Relaxed structures from a DFT study of these cases:
- interstitial W in W5Si3 (I4/mcm)
- Si vacancy in W5Si3 (I4/mcm)
- interstitial Si in W5Si3 (I4/mcm)
- W on Si's site in W5Si3 (I4/mcm)
- W vacancy in W5Si3 (I4/mcm)
- Si on W's site in W5Si3 (I4/mcm)

They can include metastable forms and reference structures, such as a clean host or a free molecule. Learned potentials proposed many of the starting structures, and made any amorphous part.

A periodic cell (Si71W120), relaxed in r2SCAN:
191
Lattice="9.6167 9.6167 0 9.6167 -9.6167 0 0 9.6167 -14.8322" pbc="T T T"
W 8.899 2.146 -14.829
W 12.272 5.533 -14.829
Si 7.999 6.421 -14.828
W 5.533 6.961 -14.829
Si 12.812 7.999 -14.828
W 17.087 8.899 -14.829
W 2.146 10.335 -14.829
Si 6.421 11.234 -14.828
W 13.7 12.272 -14.829
Si 11.234 12.812 -14.828
W 6.961 13.7 -14.829
W 10.335 17.087 -14.829
Si 9.617 0 -13.622
Si 4.808 4.808 -13.599
W 9.621 4.807 -13.597
Si 14.425 4.808 -13.599
W 4.807 9.613 -13.597
Si 9.617 9.617 -13.593
W 14.427 9.621 -13.597
W 9.613 14.427 -13.597
W 7.466 0.724 -12.36
Si 12.81 1.614 -12.371
W 10.341 2.151 -12.36
W 5.537 2.656 -12.364
Si 8.003 3.193 -12.371
W 12.273 4.08 -12.364
W 6.96 5.533 -12.359
W 16.577 5.537 -12.364
Si 1.614 6.424 -12.371
Si 11.233 6.423 -12.356
W 4.08 6.96 -12.364
W 13.7 6.96 -12.359
W 8.894 7.466 -12.359
W 18.509 7.466 -12.36
Si 6.423 8.001 -12.356
Si 16.04 8.003 -12.371
W 2.151 8.892 -12.36
W 11.768 8.894 -12.359
W 7.466 10.34 -12.359
Si 12.811 11.233 -12.356
W 10.34 11.768 -12.359
W 5.533 12.273 -12.359
Si 8.001 12.811 -12.356
W 12.273 13.7 -12.359
Si 9.617 0 -11.132
Si 4.808 4.808 -11.124
W 9.614 4.808 -11.124
Si 14.425 4.808 -11.124
W 4.808 9.619 -11.124
Si 9.617 9.617 -11.116
W 14.425 9.614 -11.124
W 9.619 14.425 -11.124
W 10.34 -2.151 -9.889
W 7.466 -0.723 -9.889
W 11.768 0.723 -9.889
Si 6.423 1.616 -9.892
W 8.894 2.151 -9.889
W 4.08 2.656 -9.884
W 13.7 2.657 -9.889
Si 11.233 3.194 -9.892
W 6.96 4.083 -9.889
W 16.577 4.08 -9.884
W 2.657 5.533 -9.889
W 12.273 5.537 -9.884
Si 8.003 6.424 -9.878
Si 17.617 6.423 -9.892
W 5.537 6.96 -9.884
W 15.15 6.96 -9.889
W 10.341 7.466 -9.889
Si 3.194 8.001 -9.892
Si 12.81 8.003 -9.878
W 7.466 8.892 -9.889
W 11.767 10.341 -9.889
Si 6.424 11.231 -9.878
W 8.892 11.767 -9.889
Si 11.231 12.81 -9.878
Si 9.617 0 -8.655
W 9.621 4.81 -8.651
W 4.81 9.613 -8.651
W 14.423 9.621 -8.651
W 9.613 14.423 -8.651
Si 4.808 4.808 -8.649
Si 14.425 4.808 -8.649
Si 9.617 9.617 -8.627
W 8.894 -2.15 -7.415
W 11.767 -0.723 -7.415
W 7.466 0.723 -7.415
Si 3.188 1.612 -7.385
Si 12.812 1.617 -7.42
W 10.339 2.15 -7.415
W 5.533 2.656 -7.419
W 15.159 2.656 -7.411
Si 7.999 3.196 -7.42
Si 17.621 3.188 -7.385
W 2.656 4.074 -7.411
W 12.272 4.084 -7.419
W 6.961 5.542 -7.411
W 16.578 5.533 -7.419
Si 1.617 6.421 -7.42
Si 11.229 6.429 -7.385
W 4.084 6.961 -7.419
W 13.691 6.961 -7.411
W 8.899 7.471 -7.42
Si 6.429 8.005 -7.385
Si 16.038 7.999 -7.42
W 11.763 8.899 -7.42
W 7.471 10.335 -7.42
W 10.335 11.763 -7.42
W 9.621 -4.809 -6.179
W 4.808 -0.005 -6.179
Si 9.617 0 -6.179
W 14.426 0.005 -6.179
Si 4.808 4.808 -6.178
W 9.612 4.809 -6.179
Si 14.425 4.808 -6.178
Si 9.617 9.617 -6.079
Si 7.999 -3.195 -4.947
W 10.339 -2.152 -4.943
Si 12.812 -1.617 -4.947
W 7.465 -0.722 -4.943
W 11.769 0.722 -4.943
Si 6.422 1.617 -4.947
Si 16.055 1.611 -4.928
W 8.894 2.152 -4.943
W 4.072 2.65 -4.939
W 13.7 2.659 -4.946
Si 1.611 3.179 -4.928
Si 11.234 3.195 -4.947
W 6.958 4.083 -4.946
W 16.583 4.072 -4.939
W 2.659 5.533 -4.946
W 12.267 5.544 -4.939
Si 8.006 6.438 -4.928
W 5.544 6.967 -4.939
W 15.15 6.958 -4.946
W 10.316 7.492 -4.91
Si 12.795 8.006 -4.928
W 7.492 8.918 -4.91
W 11.741 10.316 -4.91
W 8.918 11.741 -4.91
W 9.617 -4.804 -3.708
W 4.813 0 -3.708
Si 9.617 0 -3.708
W 14.421 0 -3.708
Si 4.808 4.808 -3.708
W 9.617 4.804 -3.708
Si 14.425 4.808 -3.708
W 6.958 -4.083 -2.471
Si 11.234 -3.195 -2.469
W 13.7 -2.659 -2.471
W 8.894 -2.152 -2.473
Si 6.422 -1.617 -2.469
W 11.769 -0.722 -2.473
W 7.465 0.722 -2.473
W 17.109 0.699 -2.506
Si 3.179 1.611 -2.488
Si 12.812 1.617 -2.469
W 0.699 2.124 -2.506
W 10.339 2.152 -2.473
W 15.161 2.65 -2.477
W 5.533 2.659 -2.471
Si 7.999 3.195 -2.469
Si 17.623 3.179 -2.488
W 2.65 4.072 -2.477
W 12.276 4.083 -2.471
W 6.967 5.544 -2.477
Si 11.227 6.438 -2.488
W 13.689 6.967 -2.477
W 8.918 7.492 -2.506
Si 6.438 8.006 -2.488
W 11.741 8.918 -2.506
Si 9.617 9.617 -1.337
W 9.612 -4.809 -1.237
W 4.808 0.005 -1.237
Si 9.617 0 -1.237
W 14.426 -0.005 -1.237
Si 4.808 4.808 -1.239
W 9.621 4.809 -1.237
Si 14.425 4.808 -1.239
Si 11.229 -6.429 -0.031
W 6.961 -5.542 -0.006
W 15.159 -2.656 -0.006
W 10.339 -2.15 -0.001
Si 3.188 -1.612 -0.031
W 7.466 -0.723 -0.001
W 11.767 0.723 -0.001
Si 16.046 1.612 -0.031
W 8.894 2.15 -0.001
W 4.074 2.656 -0.006
W 12.272 5.542 -0.006
Si 8.005 6.429 -0.031

A periodic cell (Si71W120), relaxed in r2SCAN:
191
Lattice="9.6167 9.6167 0 9.6167 -9.6167 0 0 9.6167 -14.8322" pbc="T T T"
W 15.147 6.956 -14.827
Si 3.188 7.996 -14.815
W 11.765 10.339 -14.827
Si 16.041 11.233 -14.83
Si 11.237 12.807 -14.828
Si 7.999 16.045 -14.828
Si 9.617 -0.002 -13.599
Si 4.806 4.809 -13.599
W 9.617 4.809 -13.598
Si 14.434 4.801 -13.601
W 4.819 9.628 -13.601
Si 9.609 9.625 -13.601
W 14.423 9.615 -13.598
W 9.621 14.429 -13.605
W 7.466 0.727 -12.358
Si 12.812 1.616 -12.366
W 10.344 2.151 -12.364
W 5.536 2.658 -12.358
Si 8.004 3.195 -12.361
W 12.275 4.085 -12.359
W 6.959 5.535 -12.364
Si 1.616 6.424 -12.351
Si 11.233 6.424 -12.369
W 4.084 6.96 -12.363
W 13.702 6.958 -12.362
W 8.894 7.467 -12.359
W 18.508 7.465 -12.359
Si 6.425 8.004 -12.366
Si 16.04 8.003 -12.361
W 2.152 8.892 -12.363
W 11.766 8.893 -12.362
W 7.464 10.346 -12.359
Si 12.812 11.232 -12.361
W 5.537 12.272 -12.359
Si 8.005 12.814 -12.383
W 12.273 13.7 -12.359
W 16.574 5.537 -12.348
W 10.345 11.765 -12.348
Si 9.617 0.001 -11.124
Si 4.81 4.809 -11.124
W 9.618 4.809 -11.123
Si 14.425 4.807 -11.125
W 4.806 9.615 -11.126
Si 9.616 9.617 -11.125
W 14.425 9.617 -11.124
W 9.615 14.423 -11.129
W 10.341 -2.151 -9.888
W 7.466 -0.726 -9.889
W 11.768 0.725 -9.892
Si 6.422 1.613 -9.882
W 8.889 2.152 -9.889
W 4.083 2.658 -9.889
W 13.699 2.658 -9.887
Si 11.231 3.193 -9.89
W 6.96 4.081 -9.889
W 16.577 4.081 -9.887
W 2.657 5.532 -9.888
W 12.274 5.532 -9.889
Si 8.001 6.422 -9.89
Si 17.618 6.422 -9.886
W 5.533 6.96 -9.892
W 15.15 6.96 -9.885
W 10.341 7.465 -9.889
Si 3.193 8.001 -9.882
Si 12.809 8.001 -9.894
W 7.466 8.891 -9.887
W 11.768 10.341 -9.885
Si 6.422 11.23 -9.894
W 8.889 11.768 -9.887
Si 11.231 12.81 -9.886
Si 9.616 0 -8.651
Si 4.809 4.807 -8.651
Si 14.426 4.809 -8.652
W 4.809 9.617 -8.652
Si 9.617 9.618 -8.652
W 14.423 9.615 -8.65
W 9.618 14.426 -8.653
W 9.615 4.807 -8.648
Si 11.233 -3.192 -7.407
W 8.894 -2.15 -7.417
Si 6.425 -1.613 -7.41
W 11.766 -0.723 -7.414
W 7.464 0.729 -7.417
Si 3.196 1.616 -7.41
Si 12.812 1.615 -7.416
W 10.345 2.148 -7.428
W 5.537 2.655 -7.417
W 15.152 2.658 -7.418
Si 8.005 3.197 -7.393
W 2.658 4.085 -7.417
W 12.273 4.083 -7.417
W 6.957 5.537 -7.428
W 16.576 5.535 -7.412
Si 11.232 6.424 -7.425
W 4.085 6.958 -7.414
W 13.7 6.96 -7.414
W 8.892 7.465 -7.417
Si 6.423 8.003 -7.416
W 11.768 8.892 -7.414
W 7.466 10.344 -7.418
W 10.344 11.767 -7.412
Si 8.004 12.812 -7.415
W 9.617 -4.808 -6.179
W 4.819 0.011 -6.176
Si 9.609 0.009 -6.176
W 14.423 -0.002 -6.178
Si 4.817 4.801 -6.176
W 9.621 4.812 -6.172
Si 14.423 4.809 -6.178
Si 9.617 9.614 -6.178
Si 12.805 7.996 -4.961
Si 8.002 -3.19 -4.938
W 10.342 -2.146 -4.943
Si 12.808 -1.617 -4.937
W 7.468 -0.717 -4.942
W 11.765 0.722 -4.949
Si 6.435 1.627 -4.869
Si 16.041 1.616 -4.947
W 8.902 2.172 -4.932
W 4.092 2.659 -4.942
W 13.703 2.654 -4.942
Si 1.619 3.194 -4.938
Si 11.237 3.19 -4.948
W 6.98 4.094 -4.932
W 16.575 4.085 -4.943
W 2.662 5.533 -4.943
W 12.262 5.527 -4.94
Si 7.999 6.429 -4.948
W 5.531 6.956 -4.949
W 15.148 6.962 -4.939
W 10.335 7.453 -4.94
W 7.463 8.894 -4.942
W 11.77 10.339 -4.939
W 8.893 11.767 -4.943
W 9.617 -4.808 -3.706
W 4.791 -0.018 -3.709
Si 9.609 0.023 -3.702
W 14.426 0.001 -3.705
W 9.54 4.732 -3.691
Si 4.832 4.801 -3.702
Si 14.424 4.809 -3.708
Si 9.617 9.615 -3.708
W 6.961 -4.078 -2.472
Si 11.233 -3.192 -2.472
W 13.706 -2.668 -2.472
W 8.89 -2.137 -2.472
Si 6.422 -1.609 -2.472
W 11.757 -0.719 -2.472
W 7.441 0.738 -2.472
W 17.08 0.717 -2.472
Si 3.199 1.613 -2.472
Si 12.783 1.611 -2.472
W 0.731 2.152 -2.472
W 10.278 2.214 -2.472
W 5.546 2.633 -2.472
W 15.142 2.655 -2.472
Si 17.616 3.191 -2.472
W 2.671 4.082 -2.472
W 12.272 4.076 -2.472
W 7.022 5.47 -2.472
Si 11.186 6.378 -2.472
W 13.677 6.951 -2.472
W 8.884 7.464 -2.472
Si 6.419 7.975 -2.472
W 11.76 8.868 -2.472
W 9.54 4.732 -1.253
W 9.617 -4.808 -1.238
W 4.791 -0.018 -1.236
Si 9.609 0.023 -1.242
W 14.426 0.001 -1.239
Si 4.832 4.801 -1.242
Si 14.424 4.809 -1.236
Si 9.617 9.615 -1.236
Si 6.435 1.627 -0.075
W 8.893 -7.466 -0.001
Si 11.235 -6.423 -0.006
W 6.959 -5.532 -0.001
W 12.279 -4.083 -0.001
Si 8.002 -3.19 -0.006
W 5.531 -2.655 -0.005
W 10.342 -2.146 -0.001
Si 12.808 -1.617 -0.007
W 7.468 -0.717 -0.003
W 17.08 -0.722 -0.002
W 2.154 0.723 -0.005
W 8.902 2.172 -0.012
W 4.092 2.659 -0.003
W 13.703 2.654 -0.002
W 6.98 4.094 -0.012
W 12.262 5.527 -0.004
W 10.335 7.453 -0.004

A periodic cell (Si72W119), relaxed in r2SCAN:
191
Lattice="9.6167 9.6167 0 9.6167 -9.6167 0 0 9.6167 -14.8322" pbc="T T T"
Si 9.614 0.001 -13.596
Si 4.801 4.809 -13.598
W 9.619 4.804 -13.599
Si 14.446 4.795 -13.6
W 4.824 9.626 -13.599
W 14.421 9.614 -13.599
Si 9.57 9.734 -13.626
W 9.58 14.423 -13.598
W 7.464 0.727 -12.356
Si 12.816 1.614 -12.359
W 10.342 2.151 -12.366
W 5.529 2.661 -12.367
Si 8 3.196 -12.359
W 12.283 4.077 -12.363
W 6.962 5.538 -12.368
Si 1.607 6.413 -12.371
Si 11.235 6.425 -12.38
W 4.076 6.961 -12.354
W 13.699 6.955 -12.366
W 8.907 7.481 -12.375
W 18.512 7.469 -12.358
Si 6.422 7.989 -12.371
Si 16.037 8.005 -12.361
W 2.15 8.886 -12.362
W 11.748 8.903 -12.373
Si 12.809 11.234 -12.373
W 5.553 12.263 -12.374
Si 8.021 12.788 -12.441
W 12.272 13.704 -12.354
W 16.576 5.544 -12.333
W 7.468 10.314 -12.329
W 10.345 11.767 -12.299
Si 9.617 0.001 -11.124
Si 4.81 4.807 -11.126
W 9.62 4.812 -11.128
Si 14.427 4.803 -11.129
W 4.8 9.608 -11.125
Si 9.623 9.615 -11.124
W 14.424 9.618 -11.125
W 9.603 14.427 -11.12
W 10.343 -2.152 -9.886
W 7.465 -0.724 -9.886
W 11.767 0.725 -9.888
Si 6.423 1.616 -9.889
W 8.893 2.151 -9.89
W 4.085 2.656 -9.885
W 13.701 2.656 -9.888
Si 11.232 3.195 -9.893
W 6.961 4.083 -9.889
W 16.58 4.076 -9.903
W 2.657 5.529 -9.884
W 12.276 5.535 -9.894
Si 8.002 6.422 -9.903
Si 17.615 6.426 -9.876
W 5.532 6.958 -9.892
W 15.144 6.961 -9.885
W 10.339 7.465 -9.888
Si 3.191 7.998 -9.88
Si 12.805 8.005 -9.908
W 7.463 8.885 -9.881
W 11.773 10.344 -9.871
Si 6.416 11.226 -9.897
W 8.877 11.766 -9.864
Si 11.228 12.804 -9.91
Si 9.617 0.001 -8.652
Si 4.808 4.809 -8.652
W 9.617 4.81 -8.654
Si 14.428 4.807 -8.657
W 4.807 9.616 -8.653
Si 9.615 9.615 -8.651
W 14.425 9.613 -8.652
W 9.621 14.421 -8.652
Si 11.233 -3.193 -7.409
W 8.893 -2.153 -7.418
Si 6.424 -1.617 -7.412
W 11.769 -0.726 -7.418
W 7.464 0.727 -7.421
Si 3.195 1.616 -7.418
Si 12.812 1.616 -7.415
W 10.344 2.152 -7.416
W 5.534 2.658 -7.414
W 15.151 2.658 -7.418
Si 8.003 3.196 -7.418
Si 17.62 3.196 -7.415
W 2.658 4.086 -7.412
W 12.274 4.086 -7.42
W 6.96 5.531 -7.418
W 16.577 5.531 -7.414
Si 11.233 6.423 -7.423
W 4.083 6.959 -7.412
W 13.699 6.959 -7.42
W 8.893 7.463 -7.414
Si 6.424 7.999 -7.42
W 11.769 8.891 -7.414
W 7.464 10.344 -7.412
W 10.344 11.769 -7.417
W 9.617 -4.807 -6.178
W 4.807 0 -6.18
Si 9.615 -0.002 -6.181
W 14.425 -0.004 -6.18
Si 4.812 4.807 -6.176
W 9.621 4.805 -6.18
Si 14.425 4.809 -6.181
Si 9.617 9.618 -6.18
W 7.463 -0.732 -4.951
W 11.773 0.727 -4.962
W 8.877 2.149 -4.968
Si 7.998 6.426 -4.957
Si 12.807 7.998 -4.952
Si 8.002 -3.195 -4.93
W 10.339 -2.152 -4.944
Si 12.805 -1.612 -4.925
Si 6.416 1.61 -4.935
Si 16.04 1.616 -4.944
W 4.084 2.656 -4.944
W 13.702 2.656 -4.947
Si 1.615 3.195 -4.94
Si 11.228 3.187 -4.923
W 6.964 4.076 -4.929
W 16.577 4.083 -4.943
W 2.66 5.535 -4.938
W 12.274 5.529 -4.949
W 5.528 6.961 -4.947
W 15.149 6.958 -4.94
W 10.343 7.465 -4.947
W 7.465 8.893 -4.946
W 11.767 10.342 -4.944
W 8.893 11.768 -4.942
W 9.62 -4.805 -3.704
W 4.8 -0.009 -3.707
Si 9.623 -0.001 -3.708
W 14.424 0.001 -3.708
Si 4.811 4.803 -3.704
W 9.603 4.811 -3.712
Si 14.427 4.807 -3.707
Si 9.617 9.618 -3.709
W 6.962 -4.079 -2.464
Si 11.235 -3.192 -2.453
W 13.699 -2.662 -2.466
W 8.907 -2.135 -2.458
Si 6.422 -1.628 -2.461
W 11.748 -0.714 -2.459
W 7.468 0.698 -2.503
W 17.08 0.727 -2.476
Si 3.199 1.614 -2.474
Si 12.809 1.617 -2.459
W 0.725 2.151 -2.466
W 10.345 2.15 -2.534
W 5.553 2.647 -2.459
W 15.146 2.661 -2.465
Si 17.617 3.196 -2.473
W 2.666 4.077 -2.469
W 12.272 4.087 -2.478
W 6.959 5.544 -2.499
Si 11.224 6.413 -2.461
W 13.693 6.961 -2.479
W 8.896 7.469 -2.474
Si 6.421 8.005 -2.472
W 11.767 8.886 -2.47
Si 8.021 3.171 -2.391
W 9.619 -4.813 -1.234
W 4.824 0.01 -1.233
W 14.421 -0.003 -1.233
Si 9.57 0.117 -1.206
Si 4.829 4.795 -1.232
W 9.58 4.806 -1.234
Si 14.418 4.809 -1.235
Si 9.614 9.618 -1.236
W 8.887 -7.46 0
Si 11.248 -6.429 0
W 6.953 -5.535 0
W 12.28 -4.081 0
Si 8.008 -3.18 0
W 5.518 -2.672 0
W 15.162 -2.673 0
W 10.343 -2.127 0
Si 3.198 -1.625 0
Si 12.801 -1.612 0
W 7.464 -0.701 0
W 17.074 -0.702 0
W 2.149 0.716 0
W 11.743 0.747 0
Si 6.547 1.642 0
Si 16.021 1.625 0
W 4.113 2.639 0
W 13.653 2.67 0
Si 11.046 3.111 0
W 6.996 4.115 0
W 12.247 5.478 0
Si 8.003 6.459 0
W 10.345 7.464 0

A periodic cell (Si72W119), relaxed in r2SCAN:
191
Lattice="9.6167 9.6167 0 9.6167 -9.6167 0 0 9.6167 -14.8322" pbc="T T T"
W 8.888 2.155 -14.828
Si 11.231 3.194 -14.83
W 6.963 4.08 -14.828
W 12.271 5.537 -14.828
Si 8.002 6.423 -14.83
W 10.345 7.462 -14.828
Si 12.813 8.004 -14.827
Si 16.037 11.229 -14.827
W 8.914 11.768 -14.809
W 6.96 13.723 -14.809
W 12.273 15.127 -14.809
W 10.319 17.082 -14.809
W 9.617 14.425 -13.784
Si 9.612 0.006 -13.594
Si 4.814 4.804 -13.594
W 9.617 4.808 -13.585
Si 14.419 4.813 -13.594
W 4.808 9.617 -13.593
Si 9.621 9.611 -13.594
W 14.425 9.617 -13.604
W 7.466 0.726 -12.361
Si 12.809 1.616 -12.358
W 10.342 2.152 -12.352
W 5.535 2.658 -12.361
W 12.273 4.083 -12.352
W 6.96 5.534 -12.352
W 16.576 5.554 -12.361
W 4.083 6.959 -12.36
W 13.699 6.959 -12.361
W 8.892 7.465 -12.352
W 18.487 7.466 -12.361
Si 6.424 8.001 -12.358
Si 16.031 8.01 -12.385
W 2.151 8.891 -12.36
W 11.767 8.891 -12.361
W 7.466 10.342 -12.36
Si 12.819 11.223 -12.385
W 10.363 11.767 -12.361
W 5.534 12.274 -12.36
Si 8.012 12.82 -12.408
W 12.274 13.679 -12.361
Si 11.222 16.03 -12.408
Si 8.004 3.196 -12.348
Si 11.229 6.421 -12.348
W 9.617 14.425 -11.238
Si 9.615 0 -11.125
Si 4.808 4.806 -11.125
W 9.617 4.808 -11.095
Si 14.425 4.81 -11.125
W 4.808 9.617 -11.124
Si 9.619 9.617 -11.125
W 14.425 9.617 -11.125
W 10.339 -2.155 -9.904
W 7.463 -0.727 -9.889
W 11.765 0.729 -9.883
Si 6.424 1.615 -9.886
W 8.892 2.154 -9.875
W 4.082 2.655 -9.889
W 13.696 2.66 -9.883
Si 11.228 3.198 -9.87
W 6.962 4.084 -9.875
W 16.58 4.086 -9.904
W 2.653 5.531 -9.904
W 12.271 5.533 -9.875
Si 8.006 6.419 -9.87
Si 17.624 6.418 -9.935
W 5.537 6.957 -9.883
W 15.152 6.962 -9.889
W 10.341 7.463 -9.875
Si 3.193 8.001 -9.899
Si 12.81 8.001 -9.886
W 7.468 8.888 -9.883
W 11.77 10.343 -9.889
Si 6.424 11.232 -9.899
W 8.894 11.772 -9.904
Si 11.226 12.816 -9.935
Si 9.615 0 -8.652
Si 4.808 4.807 -8.652
Si 14.425 4.81 -8.652
W 4.808 9.617 -8.652
Si 9.618 9.617 -8.652
W 14.425 9.617 -8.652
W 9.617 14.425 -8.709
W 9.617 4.808 -8.595
W 8.892 -2.154 -7.429
Si 6.424 -1.615 -7.418
W 11.765 -0.729 -7.421
W 7.463 0.727 -7.416
Si 3.193 1.615 -7.418
Si 12.809 1.616 -7.405
W 10.339 2.155 -7.4
W 5.535 2.655 -7.416
W 15.154 2.66 -7.421
Si 8.008 3.199 -7.369
W 2.655 4.084 -7.429
W 12.27 4.086 -7.4
W 6.963 5.531 -7.4
W 16.579 5.533 -7.429
Si 1.611 6.419 -7.434
Si 11.226 6.418 -7.369
W 4.079 6.957 -7.421
W 13.698 6.962 -7.416
W 8.894 7.462 -7.4
Si 6.424 8.001 -7.405
W 11.77 8.89 -7.416
W 7.468 10.346 -7.421
W 10.341 11.77 -7.429
Si 8.006 12.814 -7.434
W 9.617 -4.808 -6.209
W 4.808 0 -6.179
Si 9.615 0 -6.179
W 14.425 0 -6.18
Si 4.809 4.806 -6.179
Si 14.425 4.81 -6.179
Si 9.619 9.616 -6.179
W 9.617 4.808 -6.066
Si 8.004 -3.196 -4.957
W 10.342 -2.152 -4.952
Si 1.612 3.196 -4.957
W 16.577 4.083 -4.952
W 2.656 5.534 -4.952
W 8.892 11.769 -4.952
Si 12.809 -1.616 -4.946
W 7.466 -0.726 -4.943
W 11.767 0.725 -4.944
Si 6.415 1.606 -4.919
Si 16.041 1.616 -4.946
W 8.871 2.151 -4.943
W 4.082 2.658 -4.943
W 13.7 2.658 -4.944
Si 11.222 3.203 -4.896
W 6.959 4.062 -4.943
W 12.274 5.554 -4.943
Si 8.012 6.413 -4.896
W 5.534 6.959 -4.944
W 15.151 6.959 -4.943
W 10.363 7.466 -4.943
Si 12.819 8.01 -4.919
W 7.466 8.891 -4.944
W 11.767 10.343 -4.943
W 9.617 -4.808 -3.719
W 4.808 0 -3.7
Si 9.612 -0.006 -3.711
W 14.425 0 -3.712
Si 4.802 4.804 -3.711
Si 14.431 4.813 -3.711
Si 9.621 9.623 -3.711
W 9.617 4.808 -3.52
W 6.963 -4.08 -2.477
Si 11.231 -3.194 -2.475
W 13.703 -2.658 -2.468
W 8.888 -2.155 -2.477
Si 6.421 -1.612 -2.477
W 11.767 -0.723 -2.468
W 17.083 0.723 -2.468
W 7.474 0.757 -2.466
Si 3.196 1.612 -2.477
Si 12.81 1.615 -2.466
W 0.728 2.155 -2.477
W 10.319 2.152 -2.495
W 5.566 2.665 -2.466
W 15.148 2.658 -2.468
Si 17.619 3.194 -2.475
W 2.654 4.08 -2.477
W 12.273 4.106 -2.495
W 6.96 5.511 -2.495
W 13.668 6.952 -2.466
W 8.914 7.465 -2.495
Si 6.424 8.001 -2.466
W 11.76 8.859 -2.466
Si 8.074 3.266 -2.222
Si 11.159 6.351 -2.222
W 9.617 -4.808 -1.236
W 4.808 0 -1.231
Si 9.617 -0.01 -1.236
W 14.425 0 -1.241
Si 4.799 4.808 -1.236
Si 14.435 4.808 -1.236
Si 9.617 9.627 -1.236
Si 11.159 3.266 -0.25
Si 8.074 6.351 -0.25
W 5.531 -2.658 -0.004
W 15.182 -2.665 -0.006
Si 3.193 -1.615 -0.006
W 17.09 -0.757 -0.006
W 7.466 -0.723 -0.004
W 2.15 0.723 -0.004
W 11.76 0.757 -0.006
Si 6.424 1.615 -0.006
W 4.086 2.658 -0.004
W 13.668 2.665 -0.006
